Relaxed structures from a DFT study of the aqueous equilibrium [Ru(C3H2O4)(H2O)4]⁺ + C3H2O4²⁻ ⇌ [Ru(C3H2O4)2(H2O)2]⁻ + 2 H2O; ligand, in any protonation state: malonate

They can include metastable forms and fragments. Learned potentials proposed many of the starting structures.

A dissolved species (6 C, 6 H, 9 O and 1 Ru atoms, charge -1, quartet), relaxed in B3LYP-D4 in a continuum of water:
22
pbc="F F F"
Ru -0.084 0.151 0.093
O -0.73 0.755 -1.704
C -1.978 1.044 -1.975
O -2.337 1.326 -3.115
C -2.966 1.056 -0.815
C -3.004 -0.219 0.019
O -1.872 -0.654 0.512
O -4.064 -0.798 0.241
H -3.97 1.277 -1.191
H -2.654 1.871 -0.137
O 0.512 -0.232 1.96
C 1.753 -0.381 2.35
O 2.033 -0.57 3.531
C 2.838 -0.348 1.283
C 2.786 0.832 0.324
O 1.639 1.101 -0.249
O 3.793 1.49 0.075
H 3.822 -0.389 1.76
H 2.71 -1.26 0.673
O 0.475 -1.951 -0.842
H 1.384 -1.94 -1.187
H -0.085 -2.16 -1.608

A dissolved species (6 C, 8 H, 10 O and 1 Ru atoms, charge -1, quartet), relaxed in B3LYP-D4 in a continuum of water:
25
pbc="F F F"
Ru 0.445 -1.115 0.11
O -1.175 -0.177 0.958
C -1.804 0.702 0.263
O -1.513 0.985 -0.916
C -2.951 1.388 0.982
C -3.724 2.457 0.228
O -3.369 2.709 -1.02
O -4.644 3.062 0.755
H -2.566 1.837 1.911
H -3.67 0.617 1.304
O 1.589 0.503 0.435
C 2.627 0.864 -0.27
O 3.311 1.839 0.036
C 2.939 0.041 -1.513
C 3.056 -1.462 -1.281
O 2.119 -2.042 -0.594
O 4.012 -2.092 -1.743
H 2.094 0.19 -2.211
H 3.852 0.415 -1.987
O 1.008 -1.976 2.294
O -0.667 -2.559 -0.457
H -0.212 -3.231 -0.993
H 1.61 -2.735 2.215
H -2.59 2.105 -1.25
H 0.221 -2.325 2.743

A dissolved species (6 C, 6 H, 9 O and 1 Ru atoms, charge -1, quartet), relaxed in B3LYP-D4 in a continuum of water:
22
pbc="F F F"
Ru -0.14 0.13 0.041
O 0.542 0.843 1.776
C 0.832 0.13 2.835
O 1.206 0.659 3.878
C 0.724 -1.384 2.718
C -0.584 -1.907 2.141
O -1.007 -1.38 1.019
O -1.202 -2.812 2.695
H 1.527 -1.708 2.033
H 0.9 -1.84 3.697
O -1.024 -0.495 -1.646
C -1.435 0.304 -2.598
O -1.886 -0.134 -3.653
C -1.365 1.804 -2.336
C 0.002 2.327 -1.914
O 0.577 1.755 -0.886
O 0.53 3.267 -2.503
H -2.06 2.017 -1.504
H -1.705 2.346 -3.224
O 1.836 -0.973 -0.65
H 1.874 -1.07 -1.617
H 1.858 -1.88 -0.302

A dissolved species (6 C, 8 H, 10 O and 1 Ru atoms, charge -1, quartet), relaxed in B3LYP-D4 in a continuum of water:
25
pbc="F F F"
Ru 0.326 -1.163 -0.003
O -1.227 -0.15 0.885
C -1.722 0.867 0.276
O -1.337 1.255 -0.845
C -2.834 1.58 1.022
C -3.442 2.817 0.381
O -2.991 3.18 -0.807
O -4.321 3.453 0.941
H -2.467 1.86 2.022
H -3.65 0.86 1.2
O 1.62 0.264 0.562
C 2.723 0.586 -0.058
O 3.495 1.433 0.389
C 3 -0.111 -1.384
C 2.945 -1.635 -1.336
O 1.924 -2.185 -0.751
O 3.846 -2.308 -1.845
H 2.21 0.214 -2.085
H 3.969 0.211 -1.778
O 0.671 -2.344 2.071
O -0.908 -2.39 -0.788
H -0.504 -3.047 -1.381
H 1.122 -3.19 1.916
H -2.269 2.526 -1.081
H -0.178 -2.583 2.479

A dissolved species (6 C, 8 H, 10 O and 1 Ru atoms, charge -1, quartet), relaxed in B3LYP-D4 in a continuum of water:
25
pbc="F F F"
Ru -0.577 0.022 0.263
O -2.064 0.983 1.229
C -3.336 0.752 1.055
O -4.195 1.389 1.666
C -3.736 -0.323 0.052
C -3.014 -1.658 0.197
O -1.707 -1.634 0.192
O -3.641 -2.712 0.278
H -3.482 0.068 -0.95
H -4.818 -0.483 0.099
O 4.425 1.251 -2.432
C 3.439 0.946 -1.776
O 2.61 1.891 -1.379
C 3.178 -0.526 -1.464
C 2.171 -0.798 -0.366
O 0.936 -0.865 -0.762
O 2.535 -0.904 0.813
H 4.148 -0.971 -1.207
H 2.83 -0.976 -2.407
O 0.472 1.642 0.047
O 0.34 -0.62 2.374
H 1.786 1.67 -0.822
H 0.049 2.474 0.315
H 0.399 0.151 2.961
H 1.254 -0.769 2.024

A dissolved species (6 C, 8 H, 10 O and 1 Ru atoms, charge -1, quartet), relaxed in B3LYP-D4 in a continuum of water:
25
pbc="F F F"
Ru 0 0.001 0
O -0.435 1.345 1.435
C 0.107 1.375 2.623
O -0.274 2.171 3.481
C 1.258 0.42 2.911
C 1.013 -1.047 2.579
O 0.573 -1.341 1.386
O 1.258 -1.924 3.408
H 2.107 0.749 2.286
H 1.549 0.51 3.962
O -0.575 1.342 -1.386
C -1.013 1.047 -2.58
O -1.257 1.923 -3.409
C -1.258 -0.42 -2.91
C -0.106 -1.375 -2.622
O 0.435 -1.343 -1.434
O 0.274 -2.172 -3.478
H -2.107 -0.749 -2.286
H -1.549 -0.511 -3.962
O 2.321 0.792 -0.372
O -2.322 -0.791 0.372
H 2.459 1.628 0.104
H 2.435 1.02 -1.309
H -2.433 -1.023 1.309
H -2.461 -1.624 -0.107

A dissolved species (6 C, 10 H, 11 O and 1 Ru atoms, charge -1, quartet), relaxed in B3LYP-D4 in a continuum of water:
28
pbc="F F F"
Ru -0.165 -0.45 -0.304
O -1.545 -1.535 -1.26
C -1.294 -2.532 -2.07
O -2.172 -3.018 -2.777
C 0.114 -3.113 -2.058
C 1.244 -2.12 -2.288
O 2.119 -2.344 -3.121
O 1.282 -1.043 -1.543
H 0.183 -3.918 -2.796
H 0.271 -3.544 -1.053
O 1.177 0.745 0.628
C 1.077 1.177 1.853
O 0.872 0.423 2.815
C 1.198 2.671 2.017
C -0.016 3.462 1.482
O 0.049 4.704 1.57
O -1.007 2.832 0.981
H 1.334 2.929 3.077
H 2.08 3.027 1.463
O -0.599 1.624 -1.593
O 0.198 -1.935 1.588
O -1.636 0.345 0.934
H -0.76 2.246 -0.85
H -1.447 1.567 -2.063
H 0.51 -1.235 2.216
H 0.973 -2.495 1.421
H -1.48 1.347 1.049
H -2.56 0.187 0.683

A dissolved species (6 C, 8 H, 10 O and 1 Ru atoms, charge -1, quartet), relaxed in B3LYP-D4 in a continuum of water:
25
pbc="F F F"
Ru 0.001 -0.004 -0.005
O 0.899 1.744 0.423
C 1.505 2.513 -0.442
O 2.133 3.508 -0.084
C 1.373 2.17 -1.92
C 1.708 0.737 -2.313
O 1.128 -0.232 -1.657
O 2.477 0.509 -3.247
H 0.314 2.33 -2.187
H 1.987 2.86 -2.508
O -0.905 -1.748 -0.435
C -1.51 -2.516 0.431
O -2.145 -3.508 0.075
C -1.371 -2.177 1.91
C -1.7 -0.744 2.307
O -1.117 0.224 1.652
O -2.466 -0.514 3.243
H -0.311 -2.341 2.172
H -1.985 -2.866 2.499
O -1.887 1.078 -1.225
O 1.89 -1.102 1.199
H -2.49 1.455 -0.564
H -2.406 0.383 -1.662
H 2.302 -0.452 1.792
H 2.578 -1.306 0.545

A dissolved species (6 C, 8 H, 10 O and 1 Ru atoms, charge -1, quartet), relaxed in B3LYP-D4 in a continuum of water:
25
pbc="F F F"
Ru -1.071 0.239 -0.601
O -2.593 1.58 -0.397
C -2.635 2.523 0.495
O -3.616 3.261 0.62
C -1.422 2.692 1.406
C -0.076 2.719 0.694
O 0.731 3.626 0.895
O 0.192 1.727 -0.111
H -1.539 3.595 2.014
H -1.407 1.815 2.08
O 0.513 -1.021 -0.933
C 1.126 -1.513 0.085
O 0.777 -1.31 1.264
C 2.331 -2.371 -0.25
C 3.064 -3.046 0.897
O 2.65 -2.792 2.127
O 4.009 -3.791 0.693
H 2.026 -3.15 -0.967
H 3.06 -1.744 -0.789
O -0.985 0.908 -2.919
O -2.329 -1.187 -0.784
H -1.93 -2.065 -0.907
H -1.815 1.342 -3.178
H 1.856 -2.17 2.067
H -0.916 0.133 -3.5

A dissolved species (6 C, 4 H, 8 O and 1 Ru atoms, charge -1, quartet), relaxed in B3LYP-D4 in a continuum of water:
19
pbc="F F F"
Ru 0.245 -0.273 0.08
O 0.56 0.541 1.836
C 1.291 1.569 2.206
O 1.506 1.798 3.39
C 1.805 2.494 1.118
C 2.371 1.837 -0.128
O 1.7 0.829 -0.64
O 3.386 2.259 -0.666
H 0.936 3.091 0.784
H 2.546 3.181 1.54
O -2.809 -2.899 0.852
C -2.113 -2.122 0.211
O -1.202 -1.381 0.802
C -2.311 -1.933 -1.282
C -1.057 -1.829 -2.131
O -0.079 -1.074 -1.68
O -0.976 -2.386 -3.217
H -2.953 -2.73 -1.671
H -2.847 -0.973 -1.403

A dissolved species (6 C, 8 H, 10 O and 1 Ru atoms, charge -1, quartet), relaxed in B3LYP-D4 in a continuum of water:
25
pbc="F F F"
Ru -1.087 -0.021 -0.016
O -2.712 1.204 0.059
C -2.778 2.317 0.725
O -3.815 2.982 0.78
C -1.523 2.782 1.456
C -0.243 2.754 0.63
O 0.484 3.743 0.553
O 0.059 1.631 0.038
H -1.682 3.787 1.86
H -1.371 2.084 2.3
O 0.584 -1.179 -0.245
C 1.363 -1.424 0.775
O 1.103 -1.088 1.927
C 2.622 -2.214 0.452
C 3.205 -2.128 -0.949
O 2.402 -1.76 -1.936
O 4.367 -2.425 -1.172
H 3.407 -1.973 1.179
H 2.368 -3.279 0.608
O -1.236 0.128 -2.419
O -2.205 -1.55 0.218
H -1.729 -2.398 0.251
H -2.161 0.229 -2.697
H 1.516 -1.504 -1.545
H -0.938 -0.699 -2.832

A dissolved species (6 C, 10 H, 11 O and 1 Ru atoms, charge -1, quartet), relaxed in B3LYP-D4 in a continuum of water:
28
pbc="F F F"
Ru 0.781 0.005 0.363
O 1.203 1.364 -1.044
C 2.042 1.184 -2.032
O 2.29 2.089 -2.826
C 2.675 -0.191 -2.198
C 3.302 -0.788 -0.947
O 2.552 -0.877 0.125
O 4.454 -1.213 -0.956
H 3.42 -0.153 -2.998
H 1.865 -0.876 -2.506
O -3.09 -0.798 -0.943
C -3.871 0.075 -0.462
O -5.034 0.3 -0.869
C -3.381 0.949 0.72
C -2.041 0.497 1.234
O -1.022 0.919 0.548
O -1.953 -0.271 2.209
H -3.319 1.986 0.358
H -4.133 0.901 1.52
O -0.516 -1.492 -0.985
O 1.737 1.599 2.015
O 0.407 -1.254 1.987
H -1.479 -1.227 -0.919
H -0.467 -2.399 -0.643
H 2.537 1.215 2.409
H 1.115 1.685 2.756
H 0.458 -2.209 1.813
H -0.534 -1.021 2.272

A dissolved species (6 C, 8 H, 10 O and 1 Ru atoms, charge -1, quartet), relaxed in B3LYP-D4 in a continuum of water:
25
pbc="F F F"
Ru 0.723 0.781 -0.394
O 2.141 -0.673 -0.097
C 2.053 -1.775 0.576
O 3.015 -2.537 0.711
C 0.703 -2.177 1.184
C 0.091 -1.161 2.111
O -0.086 0.019 1.837
O -0.274 -1.672 3.278
H -0.007 -2.295 0.348
H 0.81 -3.137 1.695
O -0.567 -0.521 -1.252
C -1.863 -0.408 -1.275
O -2.579 -1.236 -1.842
C -2.479 0.774 -0.535
C -1.889 2.141 -0.865
O -0.597 2.266 -0.867
O -2.635 3.095 -1.108
H -3.56 0.791 -0.702
H -2.294 0.601 0.54
O 1.605 1.128 -2.741
O 1.861 2.08 0.451
H 2.572 1.207 -2.702
H 2.651 1.692 0.862
H 1.301 1.999 -3.042
H -0.695 -0.982 3.828

A dissolved species (6 C, 10 H, 11 O and 1 Ru atoms, charge -1, quartet), relaxed in B3LYP-D4 in a continuum of water:
28
pbc="F F F"
Ru -0.709 0.172 -0.229
O -0.819 -1.705 -0.903
C -1.219 -2.054 -2.1
O -1.46 -3.227 -2.373
C -1.317 -0.969 -3.165
C -2.157 0.248 -2.806
O -1.888 0.872 -1.686
O -3.028 0.66 -3.569
H -1.692 -1.407 -4.095
H -0.289 -0.604 -3.338
O 4.645 -0.446 2.317
C 3.519 -0.161 1.847
O 3.32 0.371 0.715
C 2.301 -0.505 2.74
C 1.026 0.092 2.206
O 0.459 -0.59 1.258
O 0.609 1.189 2.623
H 2.5 -0.138 3.755
H 2.222 -1.602 2.772
O -2.658 -0.215 1.216
O 1.427 0.701 -1.132
O -0.674 2.104 0.591
H 2.107 0.587 -0.406
H -0.31 1.98 1.519
H -2.468 0.114 2.11
H 1.482 1.631 -1.405
H -1.518 2.583 0.628
H -3.412 0.316 0.911

A dissolved species (6 C, 8 H, 10 O and 1 Ru atoms, charge -1, quartet), relaxed in B3LYP-D4 in a continuum of water:
25
pbc="F F F"
Ru 0.545 0.199 0.507
O -1.143 0.22 1.675
C -2.08 -0.661 1.796
O -2.892 -0.638 2.725
C -2.232 -1.732 0.702
C -1.031 -2.623 0.525
O 0.072 -2.237 0.159
O -1.275 -3.898 0.795
H -3.119 -2.335 0.917
H -2.375 -1.201 -0.253
O 2.182 0.128 -0.725
C 2.372 0.812 -1.807
O 3.425 0.739 -2.452
C 1.259 1.744 -2.275
C -0.154 1.181 -2.237
O -0.549 0.611 -1.134
O -0.902 1.296 -3.209
H 1.483 2.105 -3.284
H 1.269 2.611 -1.591
O 0.665 2.684 0.946
O 1.671 -0.204 2.003
H -0.466 -4.429 0.656
H 0.487 2.841 1.887
H 1.579 2.981 0.816
H 1.212 -0.194 2.86

A dissolved species (6 C, 8 H, 10 O and 1 Ru atoms, charge -1, quartet), relaxed in B3LYP-D4 in a continuum of water:
25
pbc="F F F"
Ru 0.116 -0.439 0.612
O 1.94 -1.118 0.141
C 2.71 -0.599 -0.781
O 3.852 -1.014 -0.966
C 2.131 0.508 -1.651
C 1.5 1.677 -0.906
O 0.599 1.409 0.002
O 1.803 2.836 -1.181
H 2.906 0.883 -2.326
H 1.329 0.051 -2.258
O -1.696 0.174 1.275
C -2.65 0.722 0.579
O -3.665 1.166 1.124
C -2.488 0.808 -0.932
C -2.061 -0.482 -1.639
O -1.019 -1.091 -1.194
O -2.706 -0.874 -2.625
H -1.691 1.547 -1.123
H -3.419 1.181 -1.371
O -0.254 -2.307 1.549
O 1.011 0.295 2.89
H 0.508 -2.9 1.671
H 1.693 -0.333 3.178
H 0.301 0.201 3.545
H -0.748 -2.3 2.387
